Relaxed structures from a DFT study of Hf on Si's site at the quadruple Shockley stacking fault (4,4) on (0001) in SiC (P63mc); 4H polytype

They can include metastable forms, forms that only their symmetry keeps from distorting, and reference structures, such as a clean host or a free molecule. Many lattices were held, and may come from another functional. Learned potentials proposed many of the starting structures, and made any amorphous part.

A periodic cell with the fault and a point defect at one site (144 C, 1 Hf and 143 Si atoms), relaxed in r2SCAN:
288
Lattice="9.2277 -5.3276 0 0 10.6552 0 0 0 30.1986" pbc="T T T"
Si 4.614 -2.664 0.008
Si 7.69 -2.664 0.008
Si 0 -0.001 0.008
Si 3.076 -0.001 0.008
Si 6.152 -0.001 0.008
Si 1.538 2.663 0.008
Si 4.614 2.663 0.008
Si 7.69 2.663 0.008
Si 0 5.327 0.008
Si 3.076 5.327 0.008
Si 6.152 5.327 0.008
Si 1.538 7.991 0.008
C 4.614 -2.664 1.899
C 7.69 -2.664 1.899
C 0 0 1.899
C 3.076 0 1.899
C 6.152 0 1.899
C 1.538 2.663 1.899
C 4.614 2.663 1.899
C 7.69 2.663 1.899
C 0 5.327 1.899
C 3.076 5.327 1.899
C 6.152 5.327 1.899
C 1.538 7.991 1.899
Si 6.152 -3.552 2.522
Si 1.538 -0.888 2.522
Si 4.614 -0.888 2.522
Si 7.69 -0.888 2.522
Si 0 1.775 2.522
Si 3.076 1.776 2.522
Si 6.152 1.775 2.522
Si 1.538 4.439 2.522
Si 4.614 4.439 2.522
Si 7.69 4.439 2.522
Si 0 7.103 2.522
Si 3.076 7.103 2.522
C 6.152 -3.552 4.407
C 1.538 -0.888 4.406
C 4.614 -0.888 4.406
C 7.69 -0.888 4.407
C 0 1.775 4.406
C 3.076 1.776 4.407
C 6.152 1.775 4.406
C 1.538 4.44 4.406
C 4.614 4.44 4.406
C 7.69 4.439 4.407
C 0 7.103 4.407
C 3.076 7.103 4.407
Si 7.69 -4.44 5.038
Si 3.076 -1.775 5.036
Si 6.152 -1.776 5.038
Si 1.538 0.888 5.037
Si 4.614 0.888 5.037
Si 7.69 0.888 5.038
Si 0.001 3.551 5.036
Si 3.076 3.551 5.037
Si 6.151 3.551 5.036
Si 1.538 6.215 5.038
Si 4.614 6.215 5.038
Si 0 8.879 5.038
C 7.69 -4.44 6.929
C 3.076 -1.774 6.925
C 6.153 -1.776 6.929
C 1.538 0.888 6.928
C 4.614 0.888 6.928
C 7.691 0.887 6.929
C 0.002 3.551 6.925
C 3.076 3.552 6.928
C 6.15 3.551 6.925
C 1.538 6.216 6.929
C 4.614 6.216 6.929
C 0 8.879 6.929
Si 7.693 -0.89 7.549
Si 7.687 4.437 7.549
Si 3.076 7.107 7.549
Si 6.152 -3.552 7.554
Si 1.538 -0.888 7.551
Si 4.614 -0.888 7.551
Si 0 1.776 7.551
Si 3.076 1.776 7.552
Si 6.152 1.776 7.551
Si 1.538 4.439 7.551
Si 4.614 4.439 7.551
Si 0 7.103 7.554
C 6.152 -3.552 9.442
C 1.537 -0.887 9.436
C 4.615 -0.887 9.436
C 7.697 -0.892 9.432
C 0.001 1.774 9.436
C 3.076 1.776 9.439
C 6.152 1.774 9.436
C 1.54 4.44 9.436
C 4.613 4.44 9.436
C 7.683 4.435 9.432
C 0 7.103 9.442
C 3.076 7.112 9.432
Si 4.615 -2.661 10.066
Si 7.693 -2.666 10.066
Si 3.076 0 10.064
Si 6.162 -0.006 10.053
Si 1.538 2.664 10.064
Si 4.614 2.664 10.064
Si 7.687 2.662 10.066
Si 0.003 5.326 10.066
Si 3.076 5.339 10.053
Si 6.149 5.326 10.066
Si 9.218 5.322 10.052
Si 1.538 7.995 10.066
C 6.173 -0.012 11.927
C 9.207 5.315 11.927
C 3.076 5.352 11.927
C 4.616 -2.657 11.955
C 7.695 -2.669 11.955
C 3.076 0.001 11.954
C 1.539 2.663 11.954
C 4.613 2.663 11.954
C 7.685 2.659 11.955
C 0.007 5.326 11.955
C 6.146 5.326 11.955
C 1.537 7.998 11.955
Si 3.076 -1.772 12.585
Si 6.161 -1.78 12.58
Si 1.508 0.871 12.553
Si 4.644 0.871 12.553
Si 7.698 0.882 12.58
Si 0.003 3.55 12.585
Si 6.149 3.55 12.585
Si 9.219 3.548 12.58
Si 3.076 3.586 12.553
Si 1.539 6.225 12.58
Si 4.613 6.225 12.58
Si 7.682 6.21 12.58
C 1.374 0.793 14.404
C 4.778 0.793 14.404
C 3.076 3.742 14.404
C 3.076 -1.767 14.476
C 6.177 -1.798 14.471
C 7.722 0.878 14.471
C 0.007 3.548 14.476
C 6.145 3.548 14.476
C 9.203 3.529 14.471
C 1.531 6.248 14.471
C 4.621 6.248 14.471
C 7.658 6.206 14.471
Si 6.152 -3.552 15.107
Si 9.186 -3.567 15.1
Si 4.649 -0.917 15.1
Si 7.698 -0.893 15.106
Hf 3.076 1.776 15.111
Si 6.194 1.76 15.1
Si 7.682 4.435 15.106
Si 1.531 4.484 15.1
Si 4.622 4.484 15.1
Si 0 7.104 15.107
Si 3.076 7.113 15.106
Si 1.504 9.739 15.1
C 6.152 -3.552 17.003
C 9.227 -3.556 17.003
C 4.618 -0.887 17.003
C 7.692 -0.889 17.002
C 6.153 1.772 17.003
C 1.541 4.443 17.003
C 4.611 4.443 17.003
C 7.688 4.439 17.002
C 0 7.104 17.003
C 3.076 7.106 17.002
C 1.534 9.768 17.003
C 3.076 1.776 17.199
Si 3.076 -1.774 17.626
Si 6.156 -1.777 17.632
Si 7.693 0.885 17.631
Si 0.002 3.551 17.626
Si 6.151 3.551 17.626
Si 9.224 3.551 17.632
Si 1.539 6.219 17.631
Si 4.613 6.219 17.631
Si 7.687 6.213 17.632
Si 1.521 0.878 17.675
Si 4.631 0.878 17.675
Si 3.076 3.571 17.675
C 3.076 -1.774 19.516
C 6.155 -1.777 19.52
C 7.692 0.885 19.52
C 0.002 3.551 19.516
C 6.15 3.55 19.516
C 9.225 3.551 19.52
C 1.539 6.219 19.52
C 4.613 6.219 19.52
C 7.688 6.213 19.52
C 1.522 0.879 19.552
C 4.63 0.879 19.552
C 3.076 3.57 19.552
Si 4.615 -2.661 20.146
Si 7.692 -2.666 20.145
Si 7.688 2.662 20.146
Si 0.003 5.327 20.145
Si 6.149 5.327 20.145
Si 1.537 7.994 20.146
Si 3.076 -0.002 20.157
Si 6.162 -0.006 20.162
Si 1.537 2.665 20.157
Si 4.616 2.665 20.157
Si 3.076 5.339 20.162
Si 9.218 5.322 20.162
C 4.614 -2.662 22.033
C 7.691 -2.665 22.033
C 3.076 -0.002 22.041
C 6.158 -0.004 22.044
C 1.537 2.664 22.041
C 4.615 2.664 22.041
C 7.689 2.663 22.033
C 0.002 5.327 22.033
C 3.076 5.335 22.044
C 6.151 5.327 22.033
C 9.222 5.324 22.044
C 1.538 7.993 22.033
Si 6.152 -3.552 22.658
Si 4.616 -0.889 22.664
Si 7.694 -0.89 22.664
Si -0.001 1.774 22.664
Si 3.076 1.776 22.664
Si 6.153 1.774 22.664
Si 1.539 4.441 22.664
Si 4.614 4.441 22.664
Si 7.686 4.437 22.664
Si 0 7.103 22.659
Si 3.076 7.108 22.664
Si 1.537 9.767 22.664
C 6.152 -3.552 24.545
C 1.538 -0.889 24.548
C 4.615 -0.889 24.548
C 7.692 -0.89 24.549
C 0 1.775 24.548
C 3.076 1.776 24.549
C 6.153 1.775 24.548
C 1.538 4.44 24.548
C 4.614 4.44 24.548
C 7.688 4.438 24.549
C 0 7.103 24.545
C 3.076 7.106 24.549
Si 3.076 -1.775 25.179
Si 6.153 -1.777 25.177
Si 1.538 0.887 25.178
Si 4.614 0.887 25.178
Si 7.691 0.887 25.177
Si 0.001 3.551 25.179
Si 3.076 3.552 25.178
Si 6.151 3.551 25.179
Si 1.538 6.216 25.177
Si 4.614 6.216 25.177
Si 7.689 6.215 25.177
Si -0.001 8.879 25.177
C 7.69 -4.44 27.068
C 3.076 -1.776 27.069
C 6.152 -1.776 27.068
C 1.538 0.887 27.069
C 4.614 0.887 27.069
C 7.69 0.887 27.068
C 0.001 3.551 27.069
C 3.076 3.551 27.069
C 6.152 3.551 27.069
C 1.538 6.215 27.068
C 4.614 6.216 27.068
C 0 8.879 27.068
Si 6.152 -3.552 27.692
Si 1.538 -0.888 27.692
Si 4.614 -0.888 27.692
Si 7.69 -0.889 27.692
Si 0 1.775 27.692
Si 3.076 1.775 27.692
Si 6.152 1.775 27.692
Si 1.538 4.439 27.692
Si 4.614 4.439 27.692
Si 7.69 4.439 27.692
Si 0 7.103 27.692
Si 3.076 7.103 27.692
C 6.152 -3.552 29.576
C 1.538 -0.888 29.576
C 4.614 -0.888 29.576
C 7.69 -0.888 29.576
C 0 1.775 29.576
C 3.076 1.775 29.576
C 6.152 1.775 29.576
C 1.538 4.439 29.576
C 4.614 4.439 29.576
C 7.69 4.439 29.576
C 0 7.103 29.576
C 3.076 7.103 29.576

A periodic cell with the fault and a point defect at one site (144 C, 1 Hf and 143 Si atoms), relaxed in r2SCAN:
288
Lattice="9.2277 -5.3276 0 0 10.6552 0 0 0 30.1986" pbc="T T T"
Si 4.614 -2.664 0.011
Si 7.69 -2.664 0.01
Si 0 -0.001 0.01
Si 3.076 -0.001 0.01
Si 6.152 -0.001 0.011
Si 1.538 2.663 0.01
Si 4.614 2.663 0.01
Si 7.689 2.663 0.011
Si 0 5.327 0.011
Si 3.076 5.327 0.011
Si 6.152 5.327 0.011
Si 1.538 7.991 0.01
C 4.614 -2.664 1.902
C 7.69 -2.664 1.902
C 0 -0.001 1.901
C 3.076 -0.001 1.902
C 6.152 -0.001 1.902
C 1.538 2.663 1.902
C 4.614 2.663 1.902
C 7.69 2.663 1.902
C 0 5.327 1.902
C 3.076 5.327 1.902
C 6.152 5.327 1.902
C 1.538 7.991 1.902
Si 6.152 -3.552 2.525
Si 1.538 -0.888 2.525
Si 4.614 -0.888 2.525
Si 7.69 -0.889 2.526
Si 0 1.775 2.525
Si 3.076 1.775 2.525
Si 6.152 1.775 2.525
Si 1.538 4.439 2.525
Si 4.614 4.439 2.525
Si 7.69 4.439 2.525
Si 0 7.103 2.525
Si 3.076 7.103 2.525
C 6.152 -3.552 4.411
C 1.538 -0.888 4.41
C 4.614 -0.888 4.411
C 7.69 -0.889 4.411
C 0 1.775 4.41
C 3.076 1.775 4.41
C 6.152 1.775 4.411
C 1.538 4.439 4.41
C 4.614 4.439 4.411
C 7.69 4.439 4.411
C 0 7.103 4.411
C 3.076 7.103 4.411
Si 7.69 -4.44 5.041
Si 3.076 -1.776 5.041
Si 6.152 -1.776 5.041
Si 1.538 0.887 5.042
Si 4.614 0.888 5.041
Si 7.69 0.888 5.041
Si 0 3.551 5.041
Si 3.076 3.551 5.041
Si 6.152 3.551 5.041
Si 1.538 6.215 5.041
Si 4.614 6.215 5.041
Si 0 8.879 5.041
C 7.691 -4.44 6.933
C 3.076 -1.776 6.933
C 6.152 -1.776 6.933
C 1.538 0.887 6.933
C 4.614 0.887 6.933
C 7.69 0.887 6.932
C 0.001 3.551 6.933
C 3.076 3.551 6.933
C 6.153 3.552 6.933
C 1.538 6.214 6.933
C 4.614 6.215 6.932
C 0.001 8.879 6.932
Si 6.152 -3.552 7.555
Si 1.538 -0.888 7.558
Si 4.613 -0.888 7.557
Si 7.69 -0.889 7.555
Si 0.001 1.775 7.557
Si 3.076 1.775 7.557
Si 6.152 1.775 7.555
Si 1.539 4.438 7.557
Si 4.614 4.439 7.555
Si 7.691 4.44 7.557
Si 0 7.103 7.555
Si 3.076 7.103 7.555
C 6.153 -3.553 9.44
C 1.539 -0.888 9.444
C 4.614 -0.888 9.444
C 7.691 -0.889 9.44
C 0.001 1.775 9.444
C 3.077 1.775 9.444
C 6.152 1.775 9.44
C 1.539 4.438 9.444
C 4.614 4.439 9.44
C 7.692 4.44 9.444
C 0.001 7.104 9.44
C 3.077 7.104 9.44
Si 4.616 -2.665 10.066
Si 7.69 -2.664 10.067
Si 0.003 0.001 10.073
Si 3.075 0 10.073
Si 6.154 -0.002 10.066
Si 1.539 2.661 10.073
Si 4.615 2.663 10.067
Si 7.689 2.662 10.066
Si 0.001 5.328 10.066
Si 3.077 5.328 10.066
Si 6.151 5.326 10.066
Si 1.539 7.99 10.067
C 4.618 -2.666 11.95
C 7.691 -2.664 11.953
C 0.002 0 11.963
C 3.075 0 11.963
C 6.156 -0.003 11.95
C 1.539 2.661 11.963
C 4.615 2.663 11.953
C 7.687 2.662 11.95
C 0.001 5.33 11.95
C 3.077 5.33 11.95
C 6.15 5.325 11.95
C 1.539 7.99 11.953
Si 6.154 -1.777 12.581
Si 1.539 0.887 12.603
Si 4.622 0.885 12.575
Si 7.691 0.887 12.579
Si 9.224 3.546 12.575
Si 0 3.558 12.575
Si 3.079 3.558 12.575
Si 6.152 3.55 12.581
Si 1.539 6.216 12.581
Si 4.615 6.215 12.578
Si 7.684 6.213 12.575
Si 3.082 8.874 12.575
C 6.153 -1.777 14.47
C 9.225 -1.761 14.454
C 1.539 0.887 14.522
C 4.63 0.882 14.454
C 7.691 0.887 14.464
C 9.217 3.54 14.454
C 3.081 3.566 14.454
C 6.153 3.551 14.469
C 1.539 6.215 14.469
C 4.615 6.215 14.464
C 7.676 6.21 14.454
C 3.088 8.867 14.454
Si 9.183 -3.527 15.08
Si 4.615 -0.889 15.097
Si 7.686 -0.882 15.103
Si 3.123 1.801 15.08
Si 6.162 1.776 15.103
Si 9.225 1.767 15.103
Si 1.539 4.439 15.097
Si 4.62 4.446 15.103
Si 7.691 4.439 15.097
Si 3.08 7.094 15.103
Si 6.144 7.104 15.103
Si 1.539 9.714 15.08
C 9.041 -3.445 16.924
C 3.265 1.883 16.924
C 1.539 9.549 16.924
C 4.608 -0.885 16.993
C 7.666 -0.862 16.998
C 9.218 1.74 16.998
C 6.188 1.783 16.998
C 1.539 4.431 16.993
C 7.697 4.442 16.993
C 4.64 4.465 16.998
C 3.088 7.067 16.998
C 6.117 7.11 16.998
Si 6.146 -1.773 17.623
Si 9.196 -1.742 17.62
Hf 1.539 0.887 17.56
Si 4.662 0.898 17.62
Si 7.691 0.887 17.631
Si 9.214 3.504 17.62
Si 3.11 3.586 17.62
Si 6.159 3.554 17.623
Si 1.539 6.207 17.623
Si 4.615 6.214 17.631
Si 7.643 6.225 17.62
Si 3.091 8.832 17.62
C 6.152 -1.777 19.513
C 4.617 0.887 19.513
C 7.69 0.887 19.519
C 0 3.553 19.513
C 3.078 3.553 19.513
C 6.154 3.551 19.513
C 1.539 6.213 19.513
C 4.615 6.214 19.519
C 7.688 6.214 19.513
C -0.001 8.876 19.513
C 3.078 8.876 19.513
C 1.539 0.887 19.674
Si 4.616 -2.666 20.146
Si 7.69 -2.665 20.141
Si 6.154 -0.002 20.146
Si 4.615 2.663 20.141
Si 7.689 2.662 20.146
Si 0.001 5.328 20.146
Si 3.076 5.328 20.146
Si 6.151 5.325 20.146
Si 1.539 7.989 20.141
Si 3.087 -0.007 20.173
Si 1.539 2.674 20.173
Si 9.218 5.32 20.173
C 4.617 -2.665 22.033
C 7.691 -2.666 22.03
C 6.154 -0.003 22.034
C 4.614 2.662 22.03
C 7.688 2.662 22.034
C 0.002 5.328 22.034
C 3.076 5.329 22.033
C 6.151 5.325 22.033
C 1.538 7.991 22.03
C 3.09 -0.009 22.055
C 1.539 2.679 22.055
C 9.214 5.318 22.055
Si 4.622 -0.893 22.671
Si 7.692 -0.89 22.658
Si 0 1.775 22.665
Si 3.077 1.775 22.665
Si 6.151 1.773 22.658
Si 1.539 4.447 22.671
Si 4.613 4.438 22.658
Si 7.683 4.434 22.671
Si 0 7.104 22.658
Si 3.077 7.104 22.658
Si 6.153 7.101 22.658
Si 1.538 9.765 22.665
C 7.691 -0.889 24.545
C -0.001 1.775 24.55
C 3.077 1.775 24.55
C 6.151 1.774 24.545
C 4.613 4.438 24.545
C 0 7.104 24.545
C 3.077 7.104 24.545
C 6.153 7.102 24.545
C 1.538 9.765 24.55
C 4.619 -0.892 24.554
C 1.538 4.444 24.554
C 7.685 4.436 24.554
Si 3.078 -1.777 25.179
Si 6.155 -1.779 25.18
Si 1.538 0.887 25.178
Si 4.615 0.886 25.179
Si 7.69 0.887 25.176
Si 6.149 3.549 25.18
Si 0.001 3.552 25.179
Si 3.076 3.552 25.179
Si 1.539 6.218 25.18
Si 4.614 6.214 25.176
Si 7.689 6.213 25.179
Si -0.001 8.878 25.179
C 3.076 -1.777 27.07
C 6.154 -1.778 27.071
C 1.538 0.887 27.07
C 4.614 0.887 27.07
C 7.69 0.887 27.068
C 6.15 3.55 27.071
C 0 3.551 27.07
C 3.076 3.551 27.07
C 1.538 6.217 27.071
C 4.614 6.215 27.068
C 7.689 6.214 27.07
C 0 8.878 27.07
Si 1.538 -0.889 27.693
Si 4.615 -0.889 27.693
Si 7.69 -0.889 27.694
Si 0 1.775 27.693
Si 3.076 1.775 27.693
Si 6.152 1.774 27.694
Si 1.538 4.44 27.693
Si 4.613 4.439 27.693
Si 7.689 4.438 27.693
Si 0 7.103 27.693
Si 3.077 7.103 27.693
Si 6.152 7.102 27.694
C 1.538 -0.889 29.578
C 4.614 -0.889 29.578
C 7.69 -0.888 29.579
C 0 1.775 29.578
C 3.076 1.775 29.578
C 6.152 1.775 29.579
C 1.538 4.439 29.578
C 4.614 4.439 29.578
C 7.689 4.439 29.578
C 0 7.103 29.579
C 3.076 7.103 29.579
C 6.151 7.103 29.579

A periodic cell with the fault and a point defect at one site (144 C, 1 Hf and 143 Si atoms), relaxed in r2SCAN:
288
Lattice="9.2277 -5.3276 0 0 10.6552 0 0 0 30.1986" pbc="T T T"
Si 4.614 -2.663 0.005
Si 7.69 -2.663 0.005
Si 0 0.001 0.005
Si 3.076 0.001 0.005
Si 6.152 0 0.004
Si 1.538 2.664 0.005
Si 4.614 2.664 0.005
Si 7.69 2.664 0.005
Si 0 5.328 0.005
Si 3.076 5.328 0.004
Si 6.152 5.328 0.005
Si 1.538 7.992 0.005
C 4.614 -2.663 1.895
C 7.69 -2.663 1.896
C 0 0 1.896
C 3.076 0 1.896
C 6.152 0 1.895
C 1.538 2.664 1.896
C 4.614 2.664 1.896
C 7.69 2.665 1.895
C 0 5.328 1.895
C 3.076 5.328 1.895
C 6.152 5.328 1.895
C 1.538 7.992 1.896
Si 6.152 -3.552 2.518
Si 1.538 -0.887 2.519
Si 4.614 -0.888 2.519
Si 7.69 -0.887 2.518
Si 0 1.776 2.519
Si 3.076 1.776 2.519
Si 6.152 1.776 2.518
Si 1.538 4.441 2.519
Si 4.613 4.441 2.518
Si 7.689 4.44 2.519
Si -0.001 7.104 2.518
Si 3.076 7.104 2.518
C 6.152 -3.553 4.402
C 1.538 -0.888 4.404
C 4.615 -0.888 4.404
C 7.691 -0.887 4.402
C 0 1.776 4.404
C 3.076 1.776 4.404
C 6.152 1.775 4.402
C 9.227 1.777 4.402
C 1.538 4.441 4.404
C 4.613 4.441 4.402
C 7.689 4.439 4.404
C 3.077 7.104 4.402
Si 7.69 -4.44 5.033
Si 3.076 -1.776 5.033
Si 6.155 -1.778 5.032
Si 1.538 0.888 5.035
Si 4.614 0.888 5.033
Si 7.69 0.888 5.035
Si 0 3.552 5.033
Si 3.076 3.552 5.033
Si 6.149 3.55 5.032
Si 1.538 6.219 5.032
Si 4.614 6.216 5.035
Si 0 8.879 5.033
C 3.077 -1.775 6.924
C 6.159 -1.78 6.92
C 1.538 0.888 6.927
C 4.614 0.886 6.924
C 7.69 0.888 6.928
C 6.144 3.547 6.92
C 0.001 3.553 6.924
C 3.074 3.553 6.924
C 9.226 3.552 6.924
C 1.538 6.224 6.92
C 4.614 6.215 6.928
C 7.69 6.214 6.924
Si 1.538 -0.888 7.549
Si 4.624 -0.894 7.538
Si 0 1.776 7.549
Si 3.076 1.776 7.549
Si 7.68 4.434 7.538
Si 1.538 4.451 7.538
Si 6.154 -3.554 7.551
Si 7.693 -0.889 7.551
Si 6.149 1.774 7.551
Si 4.611 4.438 7.551
Si -0.001 7.106 7.551
Si 3.076 7.106 7.551
C 1.538 -0.887 9.439
C 4.635 -0.901 9.412
C 7.696 -0.89 9.44
C 0.001 1.775 9.439
C 3.075 1.775 9.439
C 6.147 1.77 9.44
C 9.226 1.781 9.44
C 4.608 4.437 9.44
C 7.669 4.427 9.412
C 1.538 4.463 9.412
C 3.077 7.109 9.44
C 6.156 7.098 9.44
Si 3.105 -0.018 10.038
Si 1.538 2.697 10.038
Si 9.198 5.31 10.038
Si 4.622 -2.668 10.066
Si 7.692 -2.666 10.069
Si 6.159 -0.006 10.066
Si 4.611 2.662 10.069
Si 7.682 2.66 10.066
Si 0.001 5.336 10.066
Si 3.075 5.336 10.066
Si 6.144 5.322 10.066
Si 1.538 7.994 10.069
C 3.238 -0.095 11.89
C 1.538 2.851 11.89
C 9.065 5.233 11.89
C 7.695 -2.668 11.96
C 6.182 -0.01 11.958
C 9.22 0.03 11.958
C 7.667 2.641 11.958
C 4.608 2.66 11.96
C 6.121 5.318 11.958
C 3.083 5.357 11.958
C 1.538 7.997 11.96
C 4.637 7.969 11.958
Si 6.158 -1.781 12.588
Si 9.216 -1.736 12.582
Hf 1.538 0.887 12.597
Si 4.655 0.876 12.582
Si 7.69 0.887 12.588
Si 6.145 3.547 12.588
Si 9.197 3.52 12.582
Si 3.087 3.592 12.582
Si 1.538 6.222 12.588
Si 4.614 6.215 12.588
Si 7.648 6.204 12.582
Si 3.106 8.848 12.582
C 3.076 -1.777 14.478
C 6.152 -1.777 14.478
C 4.614 0.886 14.478
C 7.69 0.887 14.478
C 0 3.551 14.478
C 3.076 3.551 14.479
C 6.152 3.551 14.479
C 1.538 6.215 14.479
C 4.614 6.214 14.478
C 7.69 6.214 14.478
C 0 8.879 14.478
C 1.538 0.887 14.691
Si 4.614 -0.889 15.114
Si 7.689 -0.887 15.112
Si 6.154 1.775 15.113
Si 9.227 1.773 15.112
Si 1.538 4.439 15.114
Si 4.615 4.44 15.112
Si 7.69 4.439 15.114
Si 3.077 7.101 15.113
Si 6.149 7.103 15.112
Si 9.211 -3.543 15.157
Si 3.092 1.784 15.157
Si 1.538 9.747 15.157
C 9.211 -3.543 17.04
C 4.612 -0.888 17.009
C 7.688 -0.887 17.006
C 3.093 1.785 17.04
C 6.154 1.775 17.006
C 1.538 4.436 17.009
C 4.616 4.44 17.006
C 7.692 4.44 17.009
C -0.001 7.1 17.006
C 3.077 7.1 17.006
C 6.15 7.103 17.006
C 1.538 9.746 17.04
Si 6.151 -1.776 17.632
Si 9.223 -1.77 17.644
Si 1.538 0.887 17.633
Si 4.621 0.887 17.644
Si 7.69 0.887 17.632
Si 9.224 3.544 17.644
Si 3.08 3.557 17.644
Si 6.153 3.551 17.632
Si 1.538 6.213 17.632
Si 4.614 6.214 17.632
Si 7.682 6.215 17.644
Si 3.08 8.871 17.644
C 3.08 -1.779 19.527
C 6.153 -1.777 19.519
C 1.538 0.887 19.522
C 4.618 0.885 19.527
C 7.69 0.887 19.519
C 9.224 3.549 19.527
C 0 3.555 19.527
C 3.076 3.555 19.527
C 6.151 3.55 19.519
C 1.538 6.216 19.519
C 4.614 6.215 19.519
C 7.686 6.213 19.527
Si 4.616 -2.666 20.149
Si 7.69 -2.665 20.149
Si 3.076 -0.001 20.149
Si 6.154 -0.002 20.149
Si 1.538 2.664 20.149
Si 4.614 2.663 20.149
Si 7.687 2.662 20.149
Si 0 5.33 20.149
Si 3.076 5.33 20.149
Si 6.15 5.325 20.149
Si 1.538 7.991 20.149
Si 0 10.654 20.149
C 4.615 -2.665 22.035
C 7.69 -2.665 22.034
C 0 -0.001 22.034
C 3.076 -0.001 22.034
C 6.153 -0.001 22.035
C 1.538 2.664 22.034
C 4.614 2.663 22.034
C 7.688 2.663 22.035
C 0 5.329 22.035
C 3.076 5.329 22.035
C 6.151 5.326 22.035
C 1.538 7.991 22.034
Si 6.152 -3.553 22.66
Si 1.538 -0.888 22.659
Si 4.614 -0.889 22.659
Si 7.691 -0.889 22.66
Si 0 1.775 22.659
Si 3.076 1.775 22.659
Si 6.151 1.775 22.66
Si 1.538 4.44 22.659
Si 4.613 4.439 22.66
Si 7.689 4.439 22.659
Si 0 7.104 22.66
Si 3.076 7.104 22.66
C 6.152 -3.552 24.544
C 1.538 -0.888 24.544
C 4.614 -0.888 24.544
C 7.69 -0.888 24.545
C 0 1.776 24.544
C 3.076 1.776 24.544
C 6.152 1.776 24.545
C 1.538 4.44 24.544
C 4.613 4.44 24.545
C 7.69 4.439 24.544
C 0 7.104 24.545
C 3.076 7.104 24.545
Si 7.69 -4.44 25.174
Si 3.076 -1.776 25.174
Si 6.152 -1.776 25.174
Si 1.538 0.888 25.174
Si 4.614 0.888 25.174
Si 7.69 0.888 25.174
Si 0 3.552 25.174
Si 3.076 3.552 25.174
Si 6.152 3.552 25.174
Si 1.538 6.216 25.174
Si 4.614 6.216 25.174
Si 0 8.88 25.174
C 7.69 -4.439 27.065
C 3.076 -1.775 27.065
C 6.152 -1.775 27.065
C 1.538 0.888 27.065
C 4.614 0.888 27.065
C 7.69 0.888 27.065
C 0 3.552 27.065
C 3.076 3.552 27.065
C 6.152 3.552 27.065
C 1.538 6.216 27.065
C 4.614 6.216 27.065
C 0 8.88 27.065
Si 6.152 -3.551 27.688
Si 1.538 -0.887 27.688
Si 4.614 -0.887 27.688
Si 7.69 -0.888 27.688
Si 0 1.776 27.688
Si 3.076 1.776 27.688
Si 6.152 1.776 27.688
Si 1.538 4.44 27.688
Si 4.614 4.44 27.688
Si 7.69 4.44 27.688
Si 0 7.104 27.688
Si 3.076 7.104 27.688
C 6.152 -3.551 29.573
C 1.538 -0.887 29.573
C 4.614 -0.887 29.573
C 7.69 -0.887 29.573
C 0 1.777 29.573
C 3.076 1.776 29.573
C 6.152 1.777 29.573
C 1.538 4.44 29.573
C 4.614 4.44 29.573
C 7.69 4.44 29.573
C 0 7.104 29.573
C 3.076 7.104 29.573
